Relaxed structures from a DFT study of an adlayer of AlF on Mo(321)

They can include metastable forms and reference structures, such as a clean host or a free molecule. Learned potentials proposed many of the starting structures, and made any amorphous part.

A slab (AlFMo66), relaxed in rev-vdW-DF2 with the first 30 atoms held:
68
Lattice="9.9571 0 0 -1.9914 11.1768 0 0 0 25" pbc="T T F"
Mo 0 0 6
Mo 7.966 1.863 6
Mo 5.974 3.726 6
Mo 3.983 5.588 6
Mo 1.991 7.451 6
Mo 0 9.314 6
Mo 2.987 0.532 6.841
Mo 0.996 2.395 6.841
Mo 8.961 4.258 6.841
Mo 6.97 6.121 6.841
Mo 4.978 7.983 6.841
Mo 2.987 9.846 6.841
Mo 5.974 1.065 7.683
Mo 3.983 2.927 7.683
Mo 1.991 4.79 7.683
Mo 0 6.653 7.683
Mo 7.966 8.516 7.683
Mo 5.974 10.379 7.683
Mo 8.961 1.597 8.525
Mo 6.97 3.46 8.525
Mo 4.978 5.322 8.525
Mo 2.987 7.185 8.525
Mo 0.996 9.048 8.525
Mo -0.996 10.911 8.525
Mo 3.983 0.266 9.366
Mo 1.991 2.129 9.366
Mo 0 3.992 9.366
Mo 7.966 5.854 9.366
Mo 5.974 7.717 9.366
Mo 3.983 9.58 9.366
Mo 6.984 0.794 10.23
Mo 5.002 2.646 10.218
Mo 3.006 4.513 10.208
Mo 1.017 6.375 10.219
Mo -0.978 8.245 10.213
Mo 6.986 10.108 10.219
Mo 0.038 1.305 11.071
Mo 8.002 3.162 11.073
Mo 6.016 5.027 11.06
Mo 4.023 6.899 11.067
Mo 2.032 8.76 11.065
Mo 0.034 10.621 11.067
Mo 3.024 1.837 11.908
Mo 1.02 3.707 11.904
Mo -0.947 5.577 11.888
Mo 7.008 7.432 11.912
Mo 5.011 9.286 11.915
Mo 3.026 11.153 11.912
Mo 3.975 4.258 12.733
Mo 7.988 0.514 12.786
Mo 2 6.123 12.759
Mo 0.014 7.98 12.771
Mo 7.977 9.84 12.773
Mo 6.005 2.38 12.852
Mo 0.965 1.093 13.489
Mo 8.952 2.937 13.493
Mo 6.983 4.812 13.478
Mo 4.952 6.65 13.513
Mo 2.956 8.53 13.482
Mo 0.942 10.37 13.477
Mo 3.944 1.532 14.238
Mo 2.022 3.456 14.242
Mo -0.009 5.303 14.208
Mo 7.937 7.163 14.228
Mo 5.948 9.022 14.225
Mo 3.94 10.882 14.241
Al 5.008 3.981 15.153
F 5.024 4.14 16.823

A slab (AlFMo66), relaxed in rev-vdW-DF2 with the first 30 atoms held:
68
Lattice="9.9571 0 0 -1.9914 11.1768 0 0 0 25" pbc="T T F"
Mo 0 0 6
Mo 7.966 1.863 6
Mo 5.974 3.726 6
Mo 3.983 5.588 6
Mo 1.991 7.451 6
Mo 0 9.314 6
Mo 2.987 0.532 6.841
Mo 0.996 2.395 6.841
Mo 8.961 4.258 6.841
Mo 6.97 6.121 6.841
Mo 4.978 7.983 6.841
Mo 2.987 9.846 6.841
Mo 5.974 1.065 7.683
Mo 3.983 2.927 7.683
Mo 1.991 4.79 7.683
Mo 0 6.653 7.683
Mo 7.966 8.516 7.683
Mo 5.974 10.379 7.683
Mo 8.961 1.597 8.525
Mo 6.97 3.46 8.525
Mo 4.978 5.322 8.525
Mo 2.987 7.185 8.525
Mo 0.996 9.048 8.525
Mo -0.996 10.911 8.525
Mo 3.983 0.266 9.366
Mo 1.991 2.129 9.366
Mo 0 3.992 9.366
Mo 7.966 5.854 9.366
Mo 5.974 7.717 9.366
Mo 3.983 9.58 9.366
Mo 6.992 0.781 10.217
Mo 4.997 2.65 10.203
Mo 3.009 4.516 10.215
Mo 1.016 6.384 10.213
Mo -0.976 8.242 10.216
Mo 6.988 10.104 10.226
Mo 0.039 1.299 11.07
Mo 8.003 3.164 11.059
Mo 6.016 5.035 11.066
Mo 4.024 6.899 11.066
Mo 2.033 8.759 11.07
Mo 0.04 10.619 11.07
Mo 3.005 1.844 11.899
Mo 1.045 3.718 11.888
Mo -0.959 5.571 11.914
Mo 7.012 7.414 11.915
Mo 5.014 9.29 11.917
Mo 3.029 11.143 11.91
Mo 5.952 2.389 12.705
Mo 7.989 0.508 12.82
Mo 3.996 4.268 12.753
Mo 2.011 6.114 12.771
Mo 0.035 7.976 12.771
Mo 7.993 9.821 12.783
Mo 0.974 1.064 13.489
Mo 8.986 2.939 13.489
Mo 6.937 4.784 13.547
Mo 4.954 6.659 13.484
Mo 2.962 8.547 13.494
Mo 0.983 10.4 13.487
Mo 3.954 1.614 14.192
Mo 1.975 3.458 14.213
Mo -0.025 5.311 14.228
Mo 7.952 7.15 14.231
Mo 5.944 9.009 14.239
Mo 4.022 10.849 14.309
Al 7.073 2.176 15.061
F 6.484 0.97 16.21

A slab (AlFMo66), relaxed in rev-vdW-DF2 with the first 30 atoms held:
68
Lattice="9.9571 0 0 -1.9914 11.1768 0 0 0 25" pbc="T T F"
Mo 0 0 6
Mo 7.966 1.863 6
Mo 5.974 3.726 6
Mo 3.983 5.588 6
Mo 1.991 7.451 6
Mo 0 9.314 6
Mo 2.987 0.532 6.841
Mo 0.996 2.395 6.841
Mo 8.961 4.258 6.841
Mo 6.97 6.121 6.841
Mo 4.978 7.983 6.841
Mo 2.987 9.846 6.841
Mo 5.974 1.065 7.683
Mo 3.983 2.927 7.683
Mo 1.991 4.79 7.683
Mo 0 6.653 7.683
Mo 7.966 8.516 7.683
Mo 5.974 10.379 7.683
Mo 8.961 1.597 8.525
Mo 6.97 3.46 8.525
Mo 4.978 5.322 8.525
Mo 2.987 7.185 8.525
Mo 0.996 9.048 8.525
Mo -0.996 10.911 8.525
Mo 3.983 0.266 9.366
Mo 1.991 2.129 9.366
Mo 0 3.992 9.366
Mo 7.966 5.854 9.366
Mo 5.974 7.717 9.366
Mo 3.983 9.58 9.366
Mo 6.992 0.787 10.218
Mo 4.997 2.656 10.213
Mo 3.004 4.519 10.219
Mo 1.01 6.383 10.23
Mo -0.972 8.234 10.218
Mo 6.988 10.102 10.208
Mo 0.041 1.311 11.067
Mo 8.007 3.172 11.065
Mo 6.009 5.032 11.068
Mo 4.021 6.893 11.071
Mo 2.029 8.751 11.072
Mo 0.041 10.615 11.061
Mo 3.026 1.844 11.912
Mo 1.029 3.698 11.915
Mo -0.956 5.564 11.912
Mo 7.007 7.424 11.909
Mo 5.003 9.295 11.905
Mo 3.036 11.165 11.888
Mo 7.958 9.847 12.733
Mo 7.976 0.535 12.758
Mo 5.99 2.392 12.771
Mo 3.995 4.252 12.773
Mo 2.015 6.102 12.787
Mo 0.031 7.968 12.852
Mo 0.97 1.061 13.514
Mo 8.931 2.941 13.483
Mo 6.918 4.782 13.478
Mo 4.948 6.683 13.49
Mo 2.978 8.524 13.493
Mo 1.01 10.4 13.478
Mo 3.955 1.575 14.228
Mo 1.967 3.433 14.225
Mo -0.041 5.292 14.241
Mo 7.928 7.12 14.237
Mo 6.004 9.045 14.241
Mo 3.974 10.893 14.208
Al -0.962 9.569 15.152
F -0.949 9.707 16.823

A slab (Al4F4Mo66), relaxed in rev-vdW-DF2 with the first 30 atoms held:
74
Lattice="9.9571 0 0 -1.9914 11.1768 0 0 0 25" pbc="T T F"
Mo 0 0 6
Mo 7.966 1.863 6
Mo 5.974 3.726 6
Mo 3.983 5.588 6
Mo 1.991 7.451 6
Mo 0 9.314 6
Mo 2.987 0.532 6.841
Mo 0.996 2.395 6.841
Mo 8.961 4.258 6.841
Mo 6.97 6.121 6.841
Mo 4.978 7.983 6.841
Mo 2.987 9.846 6.841
Mo 5.974 1.065 7.683
Mo 3.983 2.927 7.683
Mo 1.991 4.79 7.683
Mo 0 6.653 7.683
Mo 7.966 8.516 7.683
Mo 5.974 10.379 7.683
Mo 8.961 1.597 8.525
Mo 6.97 3.46 8.525
Mo 4.978 5.322 8.525
Mo 2.987 7.185 8.525
Mo 0.996 9.048 8.525
Mo -0.996 10.911 8.525
Mo 3.983 0.266 9.366
Mo 1.991 2.129 9.366
Mo 0 3.992 9.366
Mo 7.966 5.854 9.366
Mo 5.974 7.717 9.366
Mo 3.983 9.58 9.366
Mo 6.98 0.797 10.229
Mo 4.992 2.655 10.218
Mo 3.001 4.516 10.216
Mo 1.01 6.378 10.199
Mo -0.989 8.247 10.204
Mo 6.975 10.118 10.223
Mo 2.036 8.772 11.046
Mo 0.039 1.315 11.07
Mo 7.996 3.169 11.065
Mo 6.016 5.042 11.061
Mo 4.02 6.907 11.052
Mo 0.037 10.64 11.056
Mo 3.012 1.827 11.913
Mo 1.039 3.709 11.884
Mo -0.965 5.57 11.891
Mo 6.999 7.439 11.885
Mo 5.013 9.296 11.919
Mo 3.024 11.141 11.925
Mo 1.973 6.14 12.746
Mo -0.017 7.999 12.664
Mo 7.968 0.536 12.815
Mo 5.954 2.405 12.782
Mo 3.971 4.28 12.758
Mo 7.961 9.857 12.751
Mo 0.975 1.045 13.5
Mo 8.978 2.921 13.516
Mo 7.004 4.807 13.544
Mo 5.02 6.638 13.54
Mo 3.012 8.507 13.54
Mo 0.979 10.333 13.535
Mo 3.947 1.579 14.224
Mo 5.965 9.016 14.235
Mo 2.002 3.451 14.255
Mo 0.014 5.306 14.259
Mo 8.025 7.2 14.266
Mo 4.011 10.868 14.334
Al 0.808 7.886 15.145
Al 7.054 2.276 15.247
Al 4.887 4.126 15.251
Al 2.862 6.042 15.263
F 6.704 0.785 16.162
F 6.039 3.336 16.447
F 3.964 5.193 16.488
F 1.92 7.106 16.467

A slab (Al4F4Mo66), relaxed in rev-vdW-DF2 with the first 30 atoms held:
74
Lattice="9.9571 0 0 -1.9914 11.1768 0 0 0 25" pbc="T T F"
Mo 0 0 6
Mo 7.966 1.863 6
Mo 5.974 3.726 6
Mo 3.983 5.588 6
Mo 1.991 7.451 6
Mo 0 9.314 6
Mo 2.987 0.532 6.841
Mo 0.996 2.395 6.841
Mo 8.961 4.258 6.841
Mo 6.97 6.121 6.841
Mo 4.978 7.983 6.841
Mo 2.987 9.846 6.841
Mo 5.974 1.065 7.683
Mo 3.983 2.927 7.683
Mo 1.991 4.79 7.683
Mo 0 6.653 7.683
Mo 7.966 8.516 7.683
Mo 5.974 10.379 7.683
Mo 8.961 1.597 8.525
Mo 6.97 3.46 8.525
Mo 4.978 5.322 8.525
Mo 2.987 7.185 8.525
Mo 0.996 9.048 8.525
Mo -0.996 10.911 8.525
Mo 3.983 0.266 9.366
Mo 1.991 2.129 9.366
Mo 0 3.992 9.366
Mo 7.966 5.854 9.366
Mo 5.974 7.717 9.366
Mo 3.983 9.58 9.366
Mo 6.987 0.787 10.217
Mo 4.996 2.649 10.204
Mo 2.995 4.523 10.198
Mo 1.003 6.387 10.201
Mo -0.989 8.256 10.227
Mo 6.983 10.109 10.233
Mo 4.024 6.908 11.043
Mo 0.033 1.308 11.069
Mo 8.008 3.178 11.057
Mo 6.019 5.053 11.052
Mo 2.034 8.772 11.063
Mo 0.037 10.626 11.08
Mo 3.024 1.84 11.883
Mo 1.024 3.718 11.88
Mo -0.949 5.573 11.898
Mo 7.004 7.43 11.93
Mo 5.018 9.264 11.931
Mo 3.015 11.152 11.907
Mo 3.965 4.263 12.65
Mo 1.987 6.139 12.712
Mo 7.945 0.539 12.783
Mo 5.968 2.42 12.752
Mo 0.004 7.99 12.767
Mo 7.97 9.847 12.821
Mo 1.022 1.079 13.53
Mo 9.011 2.939 13.539
Mo 6.991 4.782 13.53
Mo 2.984 8.493 13.5
Mo 0.97 10.364 13.5
Mo 4.977 6.612 13.6
Mo 3.993 1.595 14.249
Mo 7.944 7.157 14.244
Mo 3.946 10.903 14.22
Mo 2.072 3.488 14.278
Mo 0.025 5.316 14.252
Mo 6.003 8.999 14.343
Al 9.029 0.426 15.248
Al 4.782 4.187 15.183
Al 6.864 2.317 15.252
Al 2.78 6.095 15.277
F 6.674 10.112 16.157
F 8 1.491 16.434
F 5.924 3.383 16.455
F 2.364 6.706 16.788

A slab (Al4F4Mo66), relaxed in rev-vdW-DF2 with the first 30 atoms held:
74
Lattice="9.9571 0 0 -1.9914 11.1768 0 0 0 25" pbc="T T F"
Mo 0 0 6
Mo 7.966 1.863 6
Mo 5.974 3.726 6
Mo 3.983 5.588 6
Mo 1.991 7.451 6
Mo 0 9.314 6
Mo 2.987 0.532 6.841
Mo 0.996 2.395 6.841
Mo 8.961 4.258 6.841
Mo 6.97 6.121 6.841
Mo 4.978 7.983 6.841
Mo 2.987 9.846 6.841
Mo 5.974 1.065 7.683
Mo 3.983 2.927 7.683
Mo 1.991 4.79 7.683
Mo 0 6.653 7.683
Mo 7.966 8.516 7.683
Mo 5.974 10.379 7.683
Mo 8.961 1.597 8.525
Mo 6.97 3.46 8.525
Mo 4.978 5.322 8.525
Mo 2.987 7.185 8.525
Mo 0.996 9.048 8.525
Mo -0.996 10.911 8.525
Mo 3.983 0.266 9.366
Mo 1.991 2.129 9.366
Mo 0 3.992 9.366
Mo 7.966 5.854 9.366
Mo 5.974 7.717 9.366
Mo 3.983 9.58 9.366
Mo 6.989 0.792 10.212
Mo 4.994 2.657 10.194
Mo 2.996 4.522 10.206
Mo 1.004 6.383 10.223
Mo -0.983 8.247 10.223
Mo 6.981 10.111 10.22
Mo 0.039 1.309 11.07
Mo 8.008 3.179 11.057
Mo 6.02 5.049 11.053
Mo 4.026 6.912 11.051
Mo 2.039 8.758 11.057
Mo 0.034 10.631 11.062
Mo 3.016 1.849 11.89
Mo 1.019 3.694 11.897
Mo -0.956 5.571 11.916
Mo 7.007 7.42 11.936
Mo 5.006 9.275 11.908
Mo 3.043 11.166 11.873
Mo 5.961 2.424 12.743
Mo 3.967 4.271 12.658
Mo 7.933 9.84 12.742
Mo 7.95 0.546 12.78
Mo 1.998 6.127 12.753
Mo 0.016 7.981 12.806
Mo 9 2.922 13.541
Mo 6.999 4.788 13.54
Mo 2.989 8.469 13.482
Mo 1.061 10.379 13.457
Mo 4.985 6.655 13.55
Mo 1.007 1.03 13.66
Mo -0.01 5.298 14.242
Mo 3.928 10.934 14.201
Mo 3.991 1.609 14.264
Mo 2.048 3.459 14.263
Mo 8.013 7.155 14.337
Mo 5.981 9.014 14.288
Al 4.788 4.19 15.14
Al -0.77 9.699 15.107
Al 8.95 0.478 15.293
Al 6.826 2.324 15.254
F -1.295 8.397 16.178
F 6.457 10.153 16.154
F 7.959 1.553 16.479
F 5.885 3.399 16.457

A slab (Al4F4Mo66), relaxed in rev-vdW-DF2 with the first 30 atoms held:
74
Lattice="9.9571 0 0 -1.9914 11.1768 0 0 0 25" pbc="T T F"
Mo 0 0 6
Mo 7.966 1.863 6
Mo 5.974 3.726 6
Mo 3.983 5.588 6
Mo 1.991 7.451 6
Mo 0 9.314 6
Mo 2.987 0.532 6.841
Mo 0.996 2.395 6.841
Mo 8.961 4.258 6.841
Mo 6.97 6.121 6.841
Mo 4.978 7.983 6.841
Mo 2.987 9.846 6.841
Mo 5.974 1.065 7.683
Mo 3.983 2.927 7.683
Mo 1.991 4.79 7.683
Mo 0 6.653 7.683
Mo 7.966 8.516 7.683
Mo 5.974 10.379 7.683
Mo 8.961 1.597 8.525
Mo 6.97 3.46 8.525
Mo 4.978 5.322 8.525
Mo 2.987 7.185 8.525
Mo 0.996 9.048 8.525
Mo -0.996 10.911 8.525
Mo 3.983 0.266 9.366
Mo 1.991 2.129 9.366
Mo 0 3.992 9.366
Mo 7.966 5.854 9.366
Mo 5.974 7.717 9.366
Mo 3.983 9.58 9.366
Mo 6.983 0.79 10.215
Mo 4.99 2.654 10.203
Mo 2.993 4.529 10.216
Mo 1.009 6.381 10.211
Mo -0.988 8.253 10.215
Mo 6.983 10.105 10.234
Mo 0.033 1.31 11.056
Mo 8.001 3.177 11.052
Mo 6.018 5.049 11.055
Mo 4.023 6.91 11.053
Mo 2.033 8.762 11.057
Mo 0.04 10.634 11.074
Mo 3.02 1.843 11.888
Mo 1.023 3.715 11.884
Mo -0.943 5.568 11.903
Mo 6.987 7.433 11.934
Mo 5.029 9.282 11.9
Mo 3.016 11.153 11.905
Mo 5.956 2.418 12.748
Mo 3.958 4.27 12.676
Mo -0.012 7.996 12.742
Mo 7.939 0.539 12.782
Mo 2.005 6.14 12.816
Mo 7.961 9.858 12.801
Mo 1.016 1.076 13.529
Mo 8.979 2.909 13.52
Mo 6.989 4.782 13.534
Mo 3.027 8.503 13.476
Mo 0.967 10.344 13.54
Mo 4.994 6.634 13.565
Mo 3.989 1.583 14.248
Mo -0.014 5.273 14.244
Mo 3.92 10.901 14.23
Mo 2.017 3.466 14.263
Mo 7.984 7.178 14.262
Mo 6.022 8.994 14.327
Al 4.822 4.138 15.144
Al 9.051 0.413 15.249
Al 6.876 2.275 15.245
Al 1.033 7.772 15.165
F 6.697 10.087 16.142
F 8.016 1.463 16.436
F 5.936 3.341 16.449
F 1.035 7.801 16.841

A slab (Al6F6Mo66), relaxed in rev-vdW-DF2 with the first 30 atoms held:
78
Lattice="9.9571 0 0 -1.9914 11.1768 0 0 0 25" pbc="T T F"
Mo 0 0 6
Mo 7.966 1.863 6
Mo 5.974 3.726 6
Mo 3.983 5.588 6
Mo 1.991 7.451 6
Mo 0 9.314 6
Mo 2.987 0.532 6.841
Mo 0.996 2.395 6.841
Mo 8.961 4.258 6.841
Mo 6.97 6.121 6.841
Mo 4.978 7.983 6.841
Mo 2.987 9.846 6.841
Mo 5.974 1.065 7.683
Mo 3.983 2.927 7.683
Mo 1.991 4.79 7.683
Mo 0 6.653 7.683
Mo 7.966 8.516 7.683
Mo 5.974 10.379 7.683
Mo 8.961 1.597 8.525
Mo 6.97 3.46 8.525
Mo 4.978 5.322 8.525
Mo 2.987 7.185 8.525
Mo 0.996 9.048 8.525
Mo -0.996 10.911 8.525
Mo 3.983 0.266 9.366
Mo 1.991 2.129 9.366
Mo 0 3.992 9.366
Mo 7.966 5.854 9.366
Mo 5.974 7.717 9.366
Mo 3.983 9.58 9.366
Mo 6.976 0.8 10.214
Mo 4.984 2.663 10.214
Mo 2.993 4.525 10.214
Mo 1.001 6.388 10.214
Mo -0.99 8.251 10.214
Mo 6.976 10.114 10.214
Mo 0.039 1.32 11.054
Mo 8.005 3.182 11.054
Mo 6.013 5.045 11.054
Mo 4.022 6.908 11.054
Mo 2.031 8.771 11.054
Mo 0.039 10.634 11.054
Mo 3.028 1.835 11.902
Mo 1.036 3.698 11.903
Mo -0.955 5.56 11.903
Mo 7.011 7.423 11.903
Mo 5.019 9.286 11.903
Mo 3.028 11.149 11.902
Mo 7.949 0.556 12.752
Mo 5.958 2.419 12.752
Mo 3.966 4.281 12.752
Mo 1.975 6.144 12.752
Mo -0.017 8.007 12.752
Mo 7.949 9.87 12.752
Mo 1.032 1.033 13.552
Mo 8.997 2.896 13.552
Mo 7.006 4.759 13.552
Mo 5.015 6.622 13.552
Mo 3.023 8.485 13.552
Mo 1.031 10.348 13.552
Mo 3.993 1.585 14.26
Mo 2.002 3.447 14.26
Mo 0.01 5.311 14.26
Mo 7.976 7.173 14.26
Mo 5.984 9.036 14.26
Mo 3.993 10.898 14.26
Al 8.838 0.504 15.269
Al 6.845 2.365 15.27
Al 4.855 4.23 15.27
Al 2.862 6.091 15.27
Al 0.873 7.955 15.269
Al -1.121 9.817 15.27
F 7.875 1.489 16.524
F 5.885 3.352 16.524
F 3.893 5.214 16.524
F 1.902 7.078 16.525
F -0.09 8.94 16.525
F 7.876 10.804 16.525

A slab (Al6F6Mo66), relaxed in rev-vdW-DF2 with the first 30 atoms held:
78
Lattice="9.9571 0 0 -1.9914 11.1768 0 0 0 25" pbc="T T F"
Mo 0 0 6
Mo 7.966 1.863 6
Mo 5.974 3.726 6
Mo 3.983 5.588 6
Mo 1.991 7.451 6
Mo 0 9.314 6
Mo 2.987 0.532 6.841
Mo 0.996 2.395 6.841
Mo 8.961 4.258 6.841
Mo 6.97 6.121 6.841
Mo 4.978 7.983 6.841
Mo 2.987 9.846 6.841
Mo 5.974 1.065 7.683
Mo 3.983 2.927 7.683
Mo 1.991 4.79 7.683
Mo 0 6.653 7.683
Mo 7.966 8.516 7.683
Mo 5.974 10.379 7.683
Mo 8.961 1.597 8.525
Mo 6.97 3.46 8.525
Mo 4.978 5.322 8.525
Mo 2.987 7.185 8.525
Mo 0.996 9.048 8.525
Mo -0.996 10.911 8.525
Mo 3.983 0.266 9.366
Mo 1.991 2.129 9.366
Mo 0 3.992 9.366
Mo 7.966 5.854 9.366
Mo 5.974 7.717 9.366
Mo 3.983 9.58 9.366
Mo 6.982 0.793 10.218
Mo 4.991 2.66 10.2
Mo 2.986 4.528 10.203
Mo 0.999 6.391 10.207
Mo -0.993 8.258 10.214
Mo 6.973 10.114 10.223
Mo 4.027 6.91 11.046
Mo 0.043 1.316 11.067
Mo 8.005 3.182 11.058
Mo 6.016 5.055 11.053
Mo 2.035 8.77 11.056
Mo 0.038 10.631 11.06
Mo 3.02 1.837 11.899
Mo 1.024 3.706 11.89
Mo -0.949 5.559 11.897
Mo 7.007 7.423 11.91
Mo 5.017 9.281 11.927
Mo 3.025 11.166 11.883
Mo 5.965 2.418 12.746
Mo 3.96 4.268 12.665
Mo 1.977 6.139 12.729
Mo 7.935 0.557 12.775
Mo -0.019 8 12.756
Mo 7.94 9.864 12.783
Mo 6.991 4.778 13.547
Mo 3.014 8.491 13.52
Mo 1.046 10.351 13.545
Mo 1.048 1.059 13.556
Mo 9.01 2.903 13.558
Mo 5 6.62 13.602
Mo 4.01 1.602 14.267
Mo 2.065 3.487 14.303
Mo 0.018 5.294 14.264
Mo 7.986 7.174 14.266
Mo 6.015 9.003 14.292
Mo 3.937 10.937 14.287
Al 4.743 4.243 15.214
Al 2.847 6.018 15.248
Al 6.817 2.466 15.281
Al 0.89 7.938 15.262
Al -1.028 9.88 15.264
Al 8.851 0.573 15.375
F 5.624 10.401 15.939
F 7.932 1.694 16.531
F 5.843 3.471 16.514
F 1.944 7.094 16.513
F -0.086 8.916 16.519
F -1.897 10.946 16.513

A slab (Al6F6Mo66), relaxed in rev-vdW-DF2 with the first 30 atoms held:
78
Lattice="9.9571 0 0 -1.9914 11.1768 0 0 0 25" pbc="T T F"
Mo 0 0 6
Mo 7.966 1.863 6
Mo 5.974 3.726 6
Mo 3.983 5.588 6
Mo 1.991 7.451 6
Mo 0 9.314 6
Mo 2.987 0.532 6.841
Mo 0.996 2.395 6.841
Mo 8.961 4.258 6.841
Mo 6.97 6.121 6.841
Mo 4.978 7.983 6.841
Mo 2.987 9.846 6.841
Mo 5.974 1.065 7.683
Mo 3.983 2.927 7.683
Mo 1.991 4.79 7.683
Mo 0 6.653 7.683
Mo 7.966 8.516 7.683
Mo 5.974 10.379 7.683
Mo 8.961 1.597 8.525
Mo 6.97 3.46 8.525
Mo 4.978 5.322 8.525
Mo 2.987 7.185 8.525
Mo 0.996 9.048 8.525
Mo -0.996 10.911 8.525
Mo 3.983 0.266 9.366
Mo 1.991 2.129 9.366
Mo 0 3.992 9.366
Mo 7.966 5.854 9.366
Mo 5.974 7.717 9.366
Mo 3.983 9.58 9.366
Mo 6.977 0.802 10.218
Mo 4.989 2.668 10.214
Mo 2.997 4.524 10.213
Mo 1.005 6.382 10.203
Mo -0.998 8.254 10.203
Mo 6.969 10.117 10.214
Mo 0.041 10.631 11.047
Mo 0.045 1.314 11.065
Mo 8.005 3.18 11.065
Mo 6.014 5.048 11.06
Mo 4.026 6.91 11.051
Mo 2.036 8.78 11.052
Mo 3.026 1.829 11.906
Mo 1.03 3.703 11.899
Mo -0.961 5.556 11.899
Mo 7.005 7.43 11.89
Mo 5.021 9.29 11.917
Mo 3.018 11.159 11.898
Mo 1.986 6.145 12.745
Mo -0.024 7.993 12.668
Mo 7.937 9.864 12.75
Mo 7.932 0.553 12.779
Mo 5.959 2.419 12.758
Mo 3.964 4.281 12.752
Mo 1.027 1.035 13.538
Mo 3.008 8.495 13.526
Mo 8.999 2.895 13.558
Mo 7.018 4.786 13.562
Mo 5.036 6.651 13.555
Mo 1.024 10.323 13.589
Mo 4.005 1.593 14.272
Mo 2.002 3.448 14.254
Mo 0.027 5.317 14.259
Mo 8.05 7.216 14.306
Mo 6.007 9.002 14.286
Mo 3.945 10.943 14.289
Al 0.784 7.947 15.206
Al -1.068 9.762 15.242
Al 6.855 2.434 15.276
Al 4.825 4.258 15.271
Al 2.829 6.135 15.273
Al 8.881 0.544 15.387
F 5.643 10.382 15.949
F 7.967 1.67 16.537
F 5.871 3.406 16.527
F 3.868 5.264 16.521
F 1.891 7.177 16.501
F -1.867 10.907 16.509

A slab (Al6F6Mo66), relaxed in rev-vdW-DF2 with the first 30 atoms held:
78
Lattice="9.9571 0 0 -1.9914 11.1768 0 0 0 25" pbc="T T F"
Mo 0 0 6
Mo 7.966 1.863 6
Mo 5.974 3.726 6
Mo 3.983 5.588 6
Mo 1.991 7.451 6
Mo 0 9.314 6
Mo 2.987 0.532 6.841
Mo 0.996 2.395 6.841
Mo 8.961 4.258 6.841
Mo 6.97 6.121 6.841
Mo 4.978 7.983 6.841
Mo 2.987 9.846 6.841
Mo 5.974 1.065 7.683
Mo 3.983 2.927 7.683
Mo 1.991 4.79 7.683
Mo 0 6.653 7.683
Mo 7.966 8.516 7.683
Mo 5.974 10.379 7.683
Mo 8.961 1.597 8.525
Mo 6.97 3.46 8.525
Mo 4.978 5.322 8.525
Mo 2.987 7.185 8.525
Mo 0.996 9.048 8.525
Mo -0.996 10.911 8.525
Mo 3.983 0.266 9.366
Mo 1.991 2.129 9.366
Mo 0 3.992 9.366
Mo 7.966 5.854 9.366
Mo 5.974 7.717 9.366
Mo 3.983 9.58 9.366
Mo 6.982 0.798 10.212
Mo 4.989 2.662 10.2
Mo 2.987 4.527 10.206
Mo 0.997 6.386 10.214
Mo -0.988 8.253 10.211
Mo 6.973 10.121 10.217
Mo 4.028 6.904 11.045
Mo 0.04 1.317 11.063
Mo 8.014 3.181 11.058
Mo 6.018 5.055 11.057
Mo 2.042 8.762 11.057
Mo 0.04 10.644 11.064
Mo 3.019 1.829 11.903
Mo 1.024 3.693 11.896
Mo -0.951 5.572 11.912
Mo 6.995 7.434 11.893
Mo 5.021 9.278 11.915
Mo 3.034 11.158 11.892
Mo 5.971 2.425 12.748
Mo 3.954 4.266 12.668
Mo 1.971 6.139 12.749
Mo 7.935 9.856 12.719
Mo 7.938 0.552 12.771
Mo -0.029 8.01 12.771
Mo 9.014 2.949 13.545
Mo 6.99 4.779 13.523
Mo 3.029 8.472 13.521
Mo 1.059 10.346 13.519
Mo 5.029 6.625 13.601
Mo 1.02 1.037 13.653
Mo 3.925 10.93 14.218
Mo 4.007 1.613 14.269
Mo 2.077 3.493 14.312
Mo 0.042 5.278 14.282
Mo 7.948 7.254 14.305
Mo 6.082 9.018 14.342
Al 4.773 4.231 15.204
Al 2.916 6.036 15.244
Al -0.988 9.914 15.167
Al 8.916 0.585 15.322
Al 6.822 2.416 15.265
Al 0.936 8.01 15.383
F -0.34 6.68 15.932
F 6.192 10.301 16.145
F 7.947 1.675 16.506
F 5.879 3.46 16.495
F 2.115 7.184 16.515
F 0.017 9.149 16.535
